Relaxed structures: P6/mmm YbSi2(11-20) on P4/ncc Sr3SiO5(101)

3 cells of YbSi2(11-20) on 1 of Sr3SiO5(101), with [1-100] along [010]; the film is strained by +1.9% and −0.3% in the plane and −0.2% along its normal. The learned potential PET-MAD placed the film on the substrate, for up to three pairs of terminations. DFT then relaxed up to 6 Å on each side of the interface, with the rest of the substrate held and the rest of the film rigid, and the same atoms of each slab alone.

The interface (70 O, 50 Si, 42 Sr and 18 Yb atoms), relaxed in r2SCAN+rVV10:
180
Lattice="6.9025 0 0 0 12.8065 0 0 0 44.8" pbc="T T F"
O 0.039 10.204 6.608
O 4.913 7.38 6.692
O 1.435 1.945 6.801
Sr 4.877 10.963 7.092
Sr 1.24 4.508 7.339
O 6.032 0.419 7.386
O 2.392 6.673 7.353
Sr 0.262 8.153 7.462
O 6.032 3.084 7.601
Si 3.61 7.797 7.565
O 3.035 9.324 7.574
Si 0.074 1.722 7.672
Sr 3.732 1.694 7.809
Sr 1.332 11.625 7.767
Sr 4.837 5.219 8.073
O 3.433 12.399 8.776
O 2.819 3.827 9.019
O 0.006 5.536 9.13
O 4.115 7.47 9.109
O 0.599 1.483 9.219
O 5.654 10.284 9.409
Sr 2.15 6.468 10.134
O 0.731 8.526 10.076
Sr 5.641 12.787 10.13
O 4.463 2.217 10.348
Sr 3.366 9.832 10.291
O 0.984 11.162 10.422
Si 3.455 3.498 10.506
Si 6.835 9.906 10.46
Sr 6.849 3.432 10.605
Sr 2.138 0.495 10.869
O 4.251 4.858 10.91
Sr 5.6 7.003 10.908
O 2.375 3.058 11.654
O 3.451 7.875 11.809
O 6.178 9.651 11.95
O 4.176 12.027 11.971
O 0 0.997 12.112
O 1.076 5.813 12.267
Sr 4.731 1.924 13.038
O 6.178 3.948 13.044
Sr 1.28 8.327 13.038
O 2.375 10.541 13.34
Si 0 5.366 13.414
Sr 3.451 5.429 13.373
Si 3.451 11.769 13.414
O 5.826 6.595 13.488
Sr 0 11.706 13.454
O 2.726 0.381 13.784
Sr 1.28 2.405 13.79
Sr 4.731 8.808 13.79
O 4.527 11.322 14.561
O 3.451 3.332 14.716
O 0.725 5.108 14.857
O 2.726 7.484 14.878
O 0 9.26 15.019
O 5.826 1.27 15.174
Sr 5.623 3.784 15.945
Sr 2.172 10.187 15.945
O 0.725 12.211 15.951
O 4.527 5.997 16.247
Si 0 0.823 16.321
Sr 3.451 0.886 16.28
Si 3.451 7.226 16.321
O 1.076 2.051 16.395
Sr 0 7.163 16.362
Sr 2.172 4.265 16.697
O 4.176 8.644 16.691
Sr 5.623 10.668 16.697
O 2.375 6.779 17.468
O 3.451 11.595 17.623
O 6.178 0.565 17.764
O 4.176 2.941 17.785
O 0 4.717 17.926
O 1.076 9.534 18.081
Sr 4.731 5.644 18.852
O 6.178 7.668 18.858
Sr 1.28 12.048 18.852
O 2.375 1.454 19.154
Si 3.451 2.683 19.228
Si 0 9.086 19.228
Sr 3.451 9.15 19.187
Sr 0 2.62 19.269
O 5.826 10.315 19.302
O 2.726 4.101 19.598
Sr 1.28 6.125 19.604
Sr 4.731 12.528 19.604
O 4.527 2.236 20.375
O 3.451 7.052 20.53
O 0.016 0.23 20.732
O 0.725 8.828 20.671
O 2.726 11.204 20.692
O 5.785 4.899 21.126
O 0.885 3.215 21.693
Sr 5.668 7.495 21.731
Sr 2.122 1.076 21.766
Sr 3.357 4.633 22.086
O 4.494 9.668 22.125
Si 3.491 10.959 22.124
Si 0.062 4.528 22.202
Sr 6.861 10.995 22.226
O 1.014 5.861 22.259
Sr 5.623 1.67 22.419
O 4.33 12.343 22.356
Sr 2.219 8.064 22.516
O 4.262 6.591 23.383
O 2.454 10.689 23.364
O 0.516 0.661 23.579
O 3.473 2.205 23.7
O 6.421 4.119 23.703
O 0.012 8.485 23.852
O 2.65 4.976 24.709
Sr 4.877 9.213 24.747
O 6.14 11.379 24.689
Si 3.584 6.317 24.845
Sr 1.426 2.747 24.925
Sr 3.726 12.688 24.851
Sr 0.377 6.347 25.023
O 2.69 7.677 25.037
Si 0.034 12.782 24.999
Sr 4.759 3.482 25.369
O 5.885 1.086 25.665
Sr 1.419 9.915 25.65
O 1.464 12.537 25.698
O 4.832 6.018 25.868
O 3.61 10.956 26.778
Si 0.424 3.743 27.92
Si 2.947 12.126 27.862
Si 2.822 3.499 27.957
Si 0.412 7.866 28.015
Yb 5.353 1.222 28.065
Yb 4.995 5.798 28.127
Si 2.801 7.791 28.085
Si 0.525 11.931 28.119
Yb 5.052 9.957 28.309
Yb 1.693 1.358 29.953
Si 6.271 3.333 29.975
Si 3.923 3.626 29.996
Yb 1.623 5.665 29.96
Si 3.991 12.055 30.019
Si 6.216 7.69 30.057
Si 3.882 7.916 30.113
Yb 1.626 9.881 30.108
Si 6.322 11.915 30.134
Yb 5.116 1.331 32.005
Si 2.797 3.244 32.007
Si 0.509 3.733 31.989
Yb 5.095 5.62 32.038
Si 0.5 7.98 32.031
Si 2.824 11.805 32.023
Si 2.765 7.503 32.066
Yb 5.101 9.893 32.094
Si 0.555 12.256 32.078
Yb 1.66 1.344 33.972
Si 6.27 3.327 33.985
Si 3.955 3.63 33.98
Yb 1.66 5.613 33.972
Si 6.27 7.596 33.985
Si 3.955 7.899 33.98
Yb 1.66 9.882 33.972
Si 6.27 11.865 33.985
Si 3.955 12.167 33.98
Si 2.837 3.426 36.013
Si 0.492 3.545 36.015
Si 2.837 7.695 36.013
Si 0.492 7.813 36.015
Si 2.837 11.964 36.013
Si 0.492 12.082 36.015
Yb 5.114 1.342 36.063
Yb 5.114 5.611 36.063
Yb 5.114 9.88 36.063
Yb 1.667 1.343 38.048
Yb 1.667 5.612 38.048
Yb 1.667 9.881 38.048
Si 3.939 3.476 38.064
Si 6.291 3.475 38.066
Si 3.939 7.745 38.064
Si 6.291 7.744 38.066
Si 3.939 12.014 38.064
Si 6.291 12.013 38.066

The strained slab of P6/mmm YbSi2(11-20) alone (36 Si and 18 Yb atoms), relaxed in r2SCAN+rVV10:
54
Lattice="6.9025 0 0 0 12.8065 0 0 0 24" pbc="T T F"
Si 2.908 3.444 6.986
Si 0.511 3.465 6.986
Si 0.511 7.732 6.986
Si 2.908 7.714 6.986
Si 0.511 12.004 6.987
Si 2.908 11.98 6.986
Yb 5.161 1.322 7.158
Yb 5.161 5.591 7.158
Yb 5.161 9.86 7.158
Yb 1.708 1.321 9.018
Si 6.334 3.372 9.043
Si 3.985 3.544 9.042
Yb 1.708 5.59 9.019
Si 6.334 7.641 9.043
Si 3.985 7.811 9.042
Yb 1.708 9.859 9.018
Si 6.334 11.908 9.043
Si 3.985 12.082 9.043
Si 2.85 3.249 11.038
Si 0.564 3.662 11.04
Si 2.85 7.518 11.038
Si 0.564 7.93 11.04
Si 2.85 11.786 11.038
Si 0.564 12.2 11.04
Yb 5.16 1.322 11.08
Yb 5.16 5.591 11.08
Yb 5.16 9.86 11.08
Yb 1.707 1.322 12.988
Si 6.317 3.305 13.001
Si 4.002 3.607 12.995
Yb 1.707 5.591 12.988
Si 6.317 7.574 13.001
Si 4.002 7.876 12.995
Yb 1.707 9.86 12.988
Si 6.317 11.843 13.001
Si 4.002 12.145 12.995
Si 2.884 3.404 15.028
Si 0.538 3.522 15.031
Si 2.884 7.673 15.028
Si 0.538 7.791 15.031
Si 2.884 11.942 15.028
Si 0.538 12.06 15.031
Yb 5.161 1.32 15.079
Yb 5.161 5.588 15.079
Yb 5.161 9.857 15.079
Yb 1.713 1.321 17.064
Si 3.986 3.454 17.08
Si 6.337 3.453 17.082
Yb 1.713 5.59 17.064
Si 3.986 7.723 17.08
Si 6.337 7.722 17.082
Yb 1.713 9.858 17.064
Si 3.986 11.992 17.08
Si 6.337 11.991 17.082

The interface (70 O, 50 Si, 42 Sr and 18 Yb atoms), relaxed in r2SCAN+rVV10:
180
Lattice="6.9025 0 0 0 12.8065 0 0 0 44.8" pbc="T T F"
O 3.534 3.871 6.523
O 4.79 8.494 6.763
O 1.488 1.2 6.895
Sr 1.462 4.569 7.049
O 2.409 6.963 7.354
Sr 4.686 11.008 7.396
O 5.939 0.323 7.515
Sr 3.76 1.854 7.593
O 6.424 3.02 7.74
Si 3.482 8.158 7.686
Si 0.165 1.524 7.758
Sr 4.738 5.146 7.93
O 2.616 9.567 7.893
Sr 0.108 8.036 7.954
Sr 1.379 11.719 8.163
O 6.867 5.875 8.996
O 3.454 12.253 9
O 4.155 7.676 9.119
O 2.54 3.96 9.248
O 0.629 1.247 9.329
O 5.985 10.261 9.315
Sr 5.593 0.062 10.234
Sr 2.205 6.45 10.181
O 4.439 2.294 10.313
O 0.827 8.516 10.319
Sr 0.039 3.459 10.448
Sr 3.406 9.89 10.546
Si 3.406 3.544 10.566
Si 0.044 9.915 10.611
O 1.066 11.172 10.696
Sr 2.171 0.564 11.026
O 4.243 4.891 10.968
Sr 5.581 6.952 10.973
O 2.375 3.058 11.738
O 3.451 7.875 11.893
O 6.178 9.651 12.034
O 4.176 12.027 12.056
O 0 0.997 12.197
O 1.076 5.813 12.351
Sr 4.731 1.924 13.123
O 6.178 3.948 13.128
Sr 1.28 8.327 13.123
O 2.375 10.541 13.424
Si 0 5.366 13.498
Sr 3.451 5.429 13.458
Sr 0 11.706 13.539
Si 3.451 11.769 13.498
O 5.826 6.595 13.573
O 2.726 0.381 13.868
Sr 1.28 2.405 13.874
Sr 4.731 8.808 13.874
O 4.527 11.322 14.645
O 3.451 3.332 14.8
O 0.725 5.108 14.941
O 2.726 7.484 14.963
O 0 9.26 15.104
O 5.826 1.27 15.259
Sr 5.623 3.784 16.03
Sr 2.172 10.187 16.03
O 0.725 12.211 16.035
O 4.527 5.997 16.331
Si 0 0.823 16.405
Sr 3.451 0.886 16.365
Sr 0 7.163 16.446
Si 3.451 7.226 16.405
O 1.076 2.051 16.48
Sr 2.172 4.265 16.781
O 4.176 8.644 16.776
Sr 5.623 10.668 16.781
O 2.375 6.779 17.552
O 3.451 11.595 17.707
O 6.178 0.565 17.848
O 4.176 2.941 17.87
O 0 4.717 18.011
O 1.076 9.534 18.166
Sr 4.731 5.644 18.937
O 6.178 7.668 18.942
Sr 1.28 12.048 18.937
O 2.375 1.454 19.238
Si 3.451 2.683 19.312
Si 0 9.086 19.312
Sr 3.451 9.15 19.272
Sr 0 2.62 19.353
O 5.826 10.315 19.387
O 2.726 4.101 19.683
Sr 1.28 6.125 19.688
Sr 4.731 12.528 19.688
O 4.527 2.236 20.459
O 3.451 7.052 20.614
O 0.009 0.219 20.828
O 0.725 8.828 20.755
O 2.726 11.204 20.777
O 5.802 4.918 21.158
O 0.882 3.205 21.755
Sr 5.663 7.492 21.792
Sr 2.109 1.069 21.865
Si 0.058 4.524 22.246
Sr 3.369 4.64 22.163
O 4.493 9.673 22.203
Si 3.483 10.959 22.217
O 1.022 5.846 22.334
Sr 6.835 11.004 22.317
Sr 5.609 1.667 22.512
O 4.312 12.345 22.466
Sr 2.202 8.06 22.589
O 4.231 6.635 23.451
O 2.449 10.669 23.457
O 0.484 0.627 23.682
O 6.371 4.111 23.718
O 3.452 2.178 23.819
O 0.008 8.492 23.928
O 2.675 4.97 24.787
Sr 4.865 9.127 24.779
O 6.063 11.375 24.838
Si 3.57 6.335 24.919
Sr 1.377 2.802 25.022
Sr 3.696 12.757 24.984
Sr 0.386 6.274 25.122
O 2.64 7.668 25.12
Si 0.016 12.763 25.114
Sr 4.789 3.527 25.46
Sr 1.343 9.875 25.677
O 5.925 1.104 25.806
O 1.447 12.445 25.784
O 4.832 6.102 25.925
O 6.87 4.26 26.82
Si 3.091 3.393 28.09
Si 0.726 3.462 28.095
Si 0.694 7.85 28.136
Yb 5.472 1.23 28.216
Yb 5.29 5.779 28.156
Si 3.1 7.999 28.152
Si 0.718 11.966 28.226
Si 3.126 11.955 28.168
Yb 5.361 9.984 28.523
Yb 1.883 1.349 30.091
Si 6.498 3.499 30.126
Si 4.167 3.665 30.125
Yb 1.911 5.691 30.116
Si 6.491 7.729 30.178
Si 4.152 7.921 30.207
Yb 1.888 9.927 30.215
Si 4.206 12.2 30.208
Si 6.552 11.948 30.277
Si 3.038 3.293 32.139
Si 0.751 3.752 32.137
Yb 5.367 1.417 32.157
Yb 5.351 5.669 32.154
Si 3.024 7.562 32.174
Si 0.752 8.002 32.163
Yb 5.355 9.93 32.233
Si 3.048 11.816 32.173
Si 0.788 12.319 32.21
Yb 1.895 1.401 34.107
Si 6.505 3.384 34.12
Si 4.19 3.686 34.114
Yb 1.895 5.67 34.107
Si 6.505 7.653 34.12
Si 4.19 7.955 34.114
Yb 1.895 9.939 34.107
Si 6.505 11.922 34.12
Si 4.19 12.224 34.114
Si 3.071 3.483 36.148
Si 0.727 3.601 36.15
Si 3.071 7.752 36.148
Si 0.727 7.87 36.15
Si 3.071 12.021 36.148
Si 0.727 12.139 36.15
Yb 5.349 1.399 36.198
Yb 5.349 5.667 36.198
Yb 5.349 9.936 36.198
Yb 1.901 1.4 38.183
Si 4.174 3.533 38.199
Si 6.525 3.532 38.201
Yb 1.901 5.669 38.183
Si 4.174 7.802 38.199
Si 6.525 7.801 38.201
Yb 1.901 9.937 38.183
Si 4.174 12.071 38.199
Si 6.525 12.07 38.201
